Relaxed surfaces of GeSb3O6 (P21)

Miller indices refer to the conventional cell with roughly a = 5.4 Å, b = 5.0 Å, c = 23.5 Å, beta = 92.2°. A slab's termination, or an adsorbate's site, needn't be the most stable one. Unless it was free, the lattice is the bulk crystal's, which may come from another functional.

A (012) slab (12 Ge, 72 O and 36 Sb atoms), relaxed in r2SCAN+rVV10 with the first 40 atoms held:
120
Lattice="5.3722 0 0 -1.3099 25.3934 0 0 0 27.6108" pbc="T T F"
O 3.433 3.688 11.718
Sb -0.243 11.086 11.89
Sb -0.305 24.354 12.014
O 1.494 10.105 12.057
Sb 1.653 17.719 12.057
O -0.103 16.724 12.216
O 1.479 23.524 12.244
Ge 3.151 1.805 12.535
Ge 4.9 4.212 12.753
Sb 4.368 7.342 12.88
O 4.17 9.686 12.956
O 4.039 23.009 13.049
Sb 2.409 13.858 13.117
O 2.59 16.33 13.135
O 1.014 5.2 13.181
Sb 4.306 20.524 13.205
O 4.714 2.604 13.548
O 3.868 5.463 13.546
O 0.591 12.049 13.475
O 3.279 12.058 13.497
O 2.584 7.751 13.638
O 0.783 18.692 13.619
O 3.472 18.713 13.61
O 4.358 0.227 13.767
O 1.939 2.331 13.844
Sb 2.4 10.258 13.807
O 0.194 25.176 13.83
O 4.165 14.432 13.944
Sb 4.346 16.914 13.97
O 2.568 21.083 14.03
Sb 2.394 23.708 14.023
Ge 0.473 1.22 14.183
O 0.023 7.527 14.567
Sb 1.668 6.341 14.738
O 1.473 14.042 14.865
Sb -0.284 13.036 15.022
O -0.107 20.725 14.954
Sb 1.662 19.715 15.131
Ge 2.221 3.046 15.768
O 0.658 1.761 15.893
O 4.085 5.191 7.316
Sb 1.117 1.261 7.434
Sb -0.454 13.146 7.422
O 1.242 12.1 7.535
Sb 1.518 19.72 7.494
O 2.788 0.291 7.691
Ge 2.953 3.786 7.684
O -0.196 18.757 7.704
Sb 4.191 9.401 8.227
O 0.572 7.406 8.327
O -1.287 25.219 8.315
O 4.038 11.703 8.499
Sb 2.301 15.828 8.547
Ge 4.585 6.282 8.578
Sb -1.038 22.648 8.575
O 2.431 18.467 8.724
O 4.27 2.758 8.815
O 3.379 7.561 8.841
O 3.135 14.018 8.82
O 0.411 14.308 8.773
O 0.83 21.014 8.805
O 1.846 4.519 9.028
O 2.381 9.854 9.027
O 3.486 20.842 8.976
Sb 2.212 12.129 9.233
Sb 3.852 0.57 9.298
O 1.273 2 9.264
Sb 4.229 18.97 9.411
O 4.01 16.491 9.477
O 2.655 23.281 9.51
Ge 0.371 3.591 9.593
O 4.844 5.221 9.935
Sb 1.499 8.255 9.933
O -0.178 9.492 9.931
O 1.413 16.01 10.327
O -0.071 22.798 10.334
Sb -0.379 15.098 10.48
Sb 1.724 21.823 10.453
Ge 2.213 5.027 11.311
O 0.733 3.616 11.379
O 3.427 1.704 16.346
Sb -0.229 9.077 16.427
Sb -0.409 22.43 16.531
O 1.52 8.134 16.625
Sb 1.64 15.745 16.574
O -0.127 14.799 16.753
O 1.38 21.664 16.893
Ge 1.742 25.342 17.181
Ge 4.939 2.233 17.349
Sb 4.433 5.406 17.463
O 4.154 7.702 17.483
Sb 2.421 11.956 17.631
O 2.596 14.371 17.637
O 3.94 21.176 17.695
O 1.103 3.161 17.773
Sb 4.247 18.611 17.771
O 4.77 0.593 18.118
O 3.955 3.483 18.143
O 0.566 9.933 18.117
O 3.276 10.133 18.112
O 2.638 5.732 18.212
O 0.781 16.654 18.207
O 3.449 16.787 18.181
O 0.024 23.448 18.225
Sb 2.403 8.33 18.39
O 4.21 12.494 18.362
Sb 4.335 14.978 18.517
O 2.47 19.16 18.509
O 2.05 0.544 18.638
Sb 2.275 21.704 18.687
O 2.796 23.676 18.917
Ge -1.049 24.608 18.963
O 0.12 5.571 19.106
Sb 1.674 4.36 19.26
O 1.447 12.148 19.322
Sb -0.251 11.119 19.476
O -0.161 18.816 19.469
Sb 1.54 17.805 19.618
Ge 2.397 0.392 20.414
O -0.544 25.002 20.601

A (001) slab (4 Ge, 24 O and 12 Sb atoms), relaxed in r2SCAN+rVV10:
40
Lattice="4.9756 0 0 0 5.3722 0 0 0 36.2151" pbc="T T F"
O 2.344 3.682 7.148
O 1.232 0.992 7.184
Sb 2.804 0.063 7.914
Sb 0.825 2.748 7.968
O 1.757 2.062 9.579
O 1.98 4.753 9.59
Sb 0.79 0.222 11.034
Sb 2.858 2.949 11.049
O 2.274 1.199 11.939
O 1.347 3.876 11.903
O 4.634 5.335 13.241
O 3.713 2.771 13.401
Sb 3.168 0.995 14.093
Sb 0.297 3.694 14.273
O 4.537 1.499 15.545
O 4.285 4.358 15.932
Ge 2.545 3.154 16.902
Ge 4.29 0.473 17.01
O 3.543 1.94 17.895
O 3.163 4.715 18.038
O 0.675 0.658 18.178
O 1.055 3.433 18.32
Ge 1.802 4.899 19.205
Ge 0.057 2.218 19.313
O 1.797 1.014 20.283
O 2.049 3.873 20.67
Sb 2.785 1.678 21.942
Sb 0.68 4.378 22.122
O 1.226 2.601 22.814
O 2.146 0.038 22.974
O 3.835 1.496 24.312
O 4.761 4.173 24.276
Sb 0.37 2.424 25.166
Sb 3.278 5.15 25.181
O 4.467 0.62 26.625
O 4.245 3.31 26.636
Sb 3.313 2.624 28.247
Sb 0.316 5.309 28.301
O 3.72 4.381 29.031
O 4.832 1.69 29.067

A (010) slab (12 Ge, 72 O and 36 Sb atoms), relaxed in r2SCAN+rVV10 with the first 50 atoms held:
120
Lattice="5.3722 0 0 -1.3099 23.3624 0 0 0 29.1905" pbc="T T F"
Ge 1.841 22.158 11.481
Sb 1.668 3.832 11.73
Sb 1.662 16.291 11.825
Sb 4.346 13.259 11.855
Sb -0.305 19.337 12.116
O 3.404 23.291 12.099
Sb -0.243 7.082 12.225
Sb 2.409 10.113 12.268
O 0.629 23.155 12.478
O 1.479 18.664 12.653
O 1.494 6.245 12.764
O 4.165 10.965 12.804
O 3.048 21.189 13.232
Ge -0.837 22.266 13.225
O 0.591 8.589 13.307
O 3.279 8.606 13.323
O 0.194 20.805 13.464
O 4.039 18.506 13.595
O 4.17 6.212 13.755
O 1.473 10.968 13.804
Ge 2.221 1.204 13.968
Sb 2.394 19.53 14.217
Sb 2.4 7.071 14.313
Sb -0.284 10.103 14.343
O 0.658 0.071 14.587
Sb 4.368 4.025 14.603
Sb 4.306 16.28 14.713
Sb 1.653 13.25 14.755
O 3.433 0.208 14.966
O 2.584 4.698 15.14
O -0.103 12.397 15.292
O 2.568 17.118 15.252
Ge 4.9 1.096 15.713
O 1.014 2.173 15.72
O 0.783 14.757 15.811
O 3.472 14.773 15.794
O 3.868 2.557 15.952
O 0.023 4.857 16.083
O -0.107 17.151 16.242
O 2.59 12.395 16.291
Ge 1.841 22.158 16.456
Sb 1.668 3.832 16.705
Sb 4.346 13.259 16.831
Sb 1.662 16.291 16.801
Sb -0.305 19.337 17.091
O 3.404 23.291 17.075
Sb -0.243 7.082 17.201
Sb 2.409 10.113 17.243
O 0.629 23.155 17.454
O 1.479 18.664 17.628
Sb 0.252 19.498 7.143
Sb -0.26 7.13 7.339
Sb 2.404 10.106 7.405
O 2.015 18.785 7.63
O 1.409 0.497 7.822
O 3.753 21.243 7.784
O 1.413 6.193 7.873
O 4.082 11.027 7.972
O 3.207 8.482 8.2
O 0.527 8.736 8.2
O 0.932 21.082 8.185
Ge -0.344 22.295 8.452
O -0.766 18.76 8.683
Ge 2.501 1.58 8.851
O 4.19 6.253 8.868
O 1.505 10.93 8.977
Sb 2.903 19.85 9.022
Sb 2.399 6.982 9.356
Sb -0.304 10.199 9.439
Sb 4.441 3.886 9.631
O 3.591 0.294 9.715
Sb 4.305 16.315 9.74
Sb 1.679 13.246 9.781
O -0.648 22.672 10.122
O 1.212 1.993 10.349
O 2.729 4.687 10.31
O -0.084 12.359 10.349
O 2.598 17.15 10.305
Ge 5.092 0.879 10.603
O 3.497 14.729 10.748
O 0.803 14.727 10.857
O 4.204 2.461 11.052
O 0.11 4.849 11.079
O 2.596 12.386 11.33
O -0.117 17.111 11.318
O 1.493 6.23 17.739
O 4.165 10.932 17.783
O 3.05 21.164 18.174
Ge -0.86 22.25 18.199
O 0.589 8.563 18.328
O 3.264 8.591 18.312
O 0.191 20.814 18.45
O 4.034 18.517 18.584
O 4.174 6.195 18.732
O 1.467 10.972 18.78
Ge 2.352 1.055 18.923
Sb 2.375 19.516 19.198
Sb 2.393 7.07 19.282
Sb -0.295 10.111 19.345
Sb 4.506 4.016 19.44
O 0.651 0.08 19.561
Sb 1.634 13.182 19.647
Sb 4.26 16.384 19.594
O 2.683 4.483 20.045
O 2.058 23.28 20
O -0.16 12.426 20.136
O 2.476 17.153 20.083
O 4.088 2.378 20.6
O 0.776 14.659 20.847
O 3.462 14.935 20.85
Ge 5.134 1.015 20.852
O 0.155 4.673 20.998
O -0.112 17.229 21.045
O 2.623 12.384 21.128
O 1.306 1.869 21.241
Sb 1.555 16.31 21.63
Sb 1.767 3.774 21.66
Sb 4.295 13.33 21.668
Ge 1.713 22.665 21.678
O 3.316 23.357 22.191

A (011) slab (12 Ge, 72 O and 36 Sb atoms), relaxed in r2SCAN+rVV10 with the first 55 atoms held:
120
Lattice="5.3722 0 0 -1.3099 23.8863 0 0 0 29.6613" pbc="T T F"
O 0.023 5.34 11.557
O 1.939 0.101 11.843
Sb 1.668 4.208 11.952
Sb 1.653 13.825 12.006
O 4.039 19.207 11.966
O 3.048 21.908 12.17
O 0.194 21.484 12.317
O -0.103 12.879 12.353
Ge -0.837 22.963 12.388
Sb 4.306 16.798 12.596
Sb 2.394 20.08 12.788
Sb -0.243 7.283 13.113
O 2.59 12.669 13.331
O 3.472 15.098 13.34
O 2.568 17.505 13.298
O 0.783 15.079 13.353
O 1.494 6.352 13.466
Ge 2.221 1.171 13.594
Sb 2.409 10.239 13.786
Sb 4.346 13.402 14.038
O -0.652 23.821 13.963
O -0.107 17.331 14.273
O 4.17 6.113 14.428
O 2.123 23.875 14.362
O 0.591 8.532 14.485
O 3.279 8.545 14.505
O 4.165 10.961 14.488
Sb 1.662 16.374 14.641
Sb 4.368 3.798 14.803
Sb 2.4 6.838 15.153
Ge 4.9 0.702 15.278
O 1.014 1.754 15.509
O 2.584 4.345 15.468
O 1.473 10.755 15.466
Ge 1.841 22.184 15.526
Sb -0.305 19.293 15.559
O 3.868 2.082 15.816
Sb -0.284 9.797 15.814
O 1.479 18.522 15.944
O 0.023 4.303 16.423
O 3.404 23.163 16.367
O 0.629 22.951 16.709
Sb 1.668 3.172 16.818
O 4.039 18.171 16.833
Sb 1.653 12.789 16.873
O 3.048 20.871 17.037
O -0.103 11.843 17.22
O 0.194 20.447 17.184
Ge -0.837 21.926 17.254
Sb 4.306 15.762 17.462
Sb 2.394 19.043 17.655
Sb -0.243 6.247 17.98
O 2.59 11.633 18.197
O 0.783 14.043 18.219
O 3.472 14.062 18.206
Sb 1.65 14.875 7.266
O -0.021 13.847 7.638
Sb 4.371 17.773 7.807
O 3.553 16.038 8.302
Sb -0.258 8.362 8.35
O 0.864 16.319 8.371
O 2.703 18.592 8.534
O 2.55 13.747 8.635
O 1.445 7.395 8.669
O 0.422 1.312 8.823
Ge 1.954 2.336 8.883
Sb 2.377 11.281 8.94
Sb 4.357 14.365 9.235
O 0.536 9.747 9.511
O -0.098 18.329 9.506
O 3.183 1.019 9.555
O 3.25 9.575 9.627
O 4.204 7.213 9.697
O 4.118 12.055 9.709
Sb 1.72 17.538 9.844
Sb 4.391 4.837 9.917
Ge 4.8 1.684 10.222
Sb 2.395 7.814 10.332
Ge 1.772 23.241 10.548
O 1.081 2.874 10.578
O 1.47 11.794 10.646
O 2.635 5.43 10.663
Sb -0.316 20.352 10.688
O 3.922 3.113 10.876
Sb -0.3 10.877 10.982
O 1.464 19.523 11.092
O 4.731 0.269 11.37
O 2.582 16.467 18.189
O 1.504 5.353 18.344
Ge 2.221 0.138 18.459
Sb 2.389 9.272 18.62
O -0.684 22.777 18.842
Sb 4.355 12.334 18.914
O 4.186 9.948 19.239
O -0.088 16.254 19.173
O 4.151 5.096 19.281
O 2.063 22.821 19.325
O 3.26 7.585 19.449
O 0.548 7.414 19.456
Sb 1.712 15.276 19.503
Sb 4.432 2.838 19.643
Sb 2.39 5.844 20.045
O 1.419 9.794 20.244
Ge 3.599 23.569 20.153
O 2.628 3.291 20.314
Sb -0.305 18.169 20.263
O 1.084 0.658 20.387
O 3.924 1.078 20.634
Sb -0.276 8.804 20.591
Ge 1.713 21.295 20.557
O 1.526 17.582 20.751
O 0.115 3.278 21.238
O 3.383 22.159 21.291
Sb 1.679 2.123 21.61
O 4.027 17.226 21.651
O 0.174 19.472 21.806
O 0.536 22.028 21.859
Ge -0.822 20.906 21.989
Sb 2.452 18.062 22.463
O 3.068 20.008 22.47
